Relaxed crystal structures

Li2Ba4Cd3P6 (Cmcm), relaxed in r2SCAN:
{"group": "Cmcm", "cell": {"a": 4.494, "b": 19.92, "c": 16.907}, "sites": [["Li", "4c", 0, 0.0637, 0.25], ["Li", "4c", 0, 0.3512, 0.25], ["Ba", "8f", 0, 0.3282, 0.5685], ["Ba", "8f", 0, 0.4844, 0.1219], ["Cd", "4c", 0, 0.2047, 0.25], ["Cd", "8f", 0, 0.1502, 0.6264], ["P", "4c", 0, 0.6214, 0.25], ["P", "4c", 0, 0.9309, 0.25], ["P", "8f", 0, 0.056, 0.0105], ["P", "8f", 0, 0.2815, 0.1191]]}
